Relaxed point defects in Zn24S23 (Pm)

Each is one defect in a periodic cell, named by the atoms that it adds and removes. Nearby atoms may have rearranged, and its site needn't be the most stable one. Unless it was free, the lattice is the bulk crystal's, which may come from another functional.

One Zn vacancy (S69Zn71), relaxed in LDA:
140
Lattice="0 -11.1281 0 -11.2329 -22.2562 -0.0021 0.2479 0 -20.8737" pbc="T T T"
Zn -6.399 -22.256 -20.704
Zn -2.651 -11.128 -20.732
S -9.167 -29.665 -19.825
S -9.167 -25.975 -19.825
S -5.396 -18.649 -19.71
S -5.396 -14.735 -19.71
S -1.662 -14.735 -19.708
S -1.662 -7.521 -19.708
Zn -1.863 -12.582 -18.766
Zn -1.863 -9.675 -18.766
Zn -5.543 -20.793 -18.733
Zn -5.543 -12.592 -18.733
Zn -9.203 -27.82 -18.501
Zn -5.45 -16.692 -18.493
Zn -1.715 -5.564 -18.506
Zn -9.294 -24.472 -18.218
Zn -9.294 -20.04 -18.218
S -3.692 -12.878 -17.341
S -3.692 -9.378 -17.341
S -0.018 -9.367 -17.289
S -0.018 -1.762 -17.289
S -7.345 -24.039 -17.247
S -7.345 -20.473 -17.247
S -7.334 -16.692 -17.194
S -3.586 -16.692 -17.197
S 0.154 -5.564 -17.193
Zn -3.66 -18.628 -16
Zn -3.66 -14.756 -16
Zn -7.353 -25.938 -15.907
Zn -7.353 -18.575 -15.907
Zn -3.659 -11.128 -15.892
Zn 0.044 -7.464 -15.933
Zn 0.044 -3.664 -15.933
Zn -7.417 -22.256 -15.823
Zn 0.1 -11.128 -15.841
S -9.278 -29.711 -14.649
S -9.278 -25.93 -14.649
S -5.522 -22.256 -14.56
S -5.492 -18.575 -14.609
S -5.492 -14.809 -14.609
S -1.814 -14.803 -14.624
S -1.796 -11.128 -14.569
S -1.814 -7.453 -14.624
S -9.283 -22.256 -14.541
Zn -9.29 -27.82 -13.333
Zn -5.519 -16.692 -13.299
Zn -1.81 -5.564 -13.316
Zn -9.283 -24.134 -13.232
Zn -9.283 -20.378 -13.232
Zn -5.527 -20.399 -13.232
Zn -5.527 -12.986 -13.232
Zn -1.797 -12.985 -13.238
Zn -1.797 -9.271 -13.238
S -7.416 -16.692 -12.007
S -3.661 -16.692 -11.968
S 0.073 -5.564 -12.002
S -7.409 -24.122 -11.936
S -7.409 -20.39 -11.936
S -3.662 -12.991 -11.92
S -3.662 -9.266 -11.92
S 0.075 -9.261 -11.931
S 0.075 -1.867 -11.931
Zn -7.421 -25.994 -10.619
Zn -7.421 -22.256 -10.612
Zn -7.421 -18.519 -10.619
Zn -3.67 -18.527 -10.597
Zn -3.67 -14.858 -10.597
Zn -3.67 -11.128 -10.594
Zn 0.073 -11.128 -10.606
Zn 0.07 -7.39 -10.611
Zn 0.07 -3.738 -10.611
S -9.29 -29.651 -9.3
S -9.29 -25.989 -9.3
S -9.29 -22.256 -9.301
S -5.553 -22.256 -9.304
S -5.554 -18.525 -9.299
S -5.554 -14.859 -9.299
S -1.796 -14.86 -9.288
S -1.796 -11.128 -9.294
S -1.796 -7.396 -9.288
Zn -9.299 -24.121 -7.974
Zn -9.299 -20.391 -7.974
Zn -5.563 -20.393 -7.977
Zn -5.563 -12.991 -7.977
Zn -1.801 -12.992 -7.966
Zn -1.801 -9.264 -7.966
Zn -9.292 -27.82 -7.918
Zn -5.565 -16.692 -7.924
Zn -1.801 -5.564 -7.909
S -7.429 -24.115 -6.662
S -7.429 -20.397 -6.662
S -3.688 -12.985 -6.678
S -3.688 -9.271 -6.678
S 0.068 -9.27 -6.658
S 0.068 -1.859 -6.658
S -7.426 -16.692 -6.587
S -3.692 -16.692 -6.614
S 0.074 -5.564 -6.593
Zn -11.167 -29.703 -5.278
Zn -11.167 -25.938 -5.278
Zn -7.445 -25.933 -5.274
Zn -7.44 -22.256 -5.327
Zn -7.445 -18.58 -5.274
Zn -3.7 -18.575 -5.306
Zn -3.7 -14.809 -5.306
Zn -3.675 -11.128 -5.343
Zn 0.064 0 -5.319
S -9.297 -22.256 -4.016
S -5.56 -18.608 -3.965
S -5.56 -14.776 -3.965
S -1.834 -14.793 -3.999
S -5.553 -11.128 -4.04
S -1.819 -11.128 -4.038
S -1.834 -7.463 -3.999
S -9.304 -25.892 -3.944
S -9.304 -18.621 -3.944
Zn -9.378 -27.82 -2.734
Zn -5.602 -16.692 -2.732
Zn -1.875 -5.564 -2.747
Zn -9.388 -24.02 -2.56
Zn -9.388 -20.492 -2.56
Zn -5.545 -20.476 -2.619
Zn -5.545 -12.908 -2.619
Zn -1.741 -12.943 -2.637
Zn -1.741 -9.313 -2.637
S -7.488 -16.692 -1.443
S -3.744 -16.692 -1.42
S -0.021 -5.564 -1.436
S -11.212 -31.733 -1.25
S -7.41 -23.951 -1.268
S -11.212 -23.908 -1.25
S -7.41 -20.561 -1.268
S -3.647 -12.841 -1.291
S -3.647 -9.415 -1.291
Zn -7.46 -18.572 -0.174
Zn -7.46 -14.812 -0.174
Zn -0.104 -7.497 -0.244
Zn -0.104 -3.631 -0.244
Zn -3.76 -18.576 -0.146
Zn -3.76 -14.808 -0.146
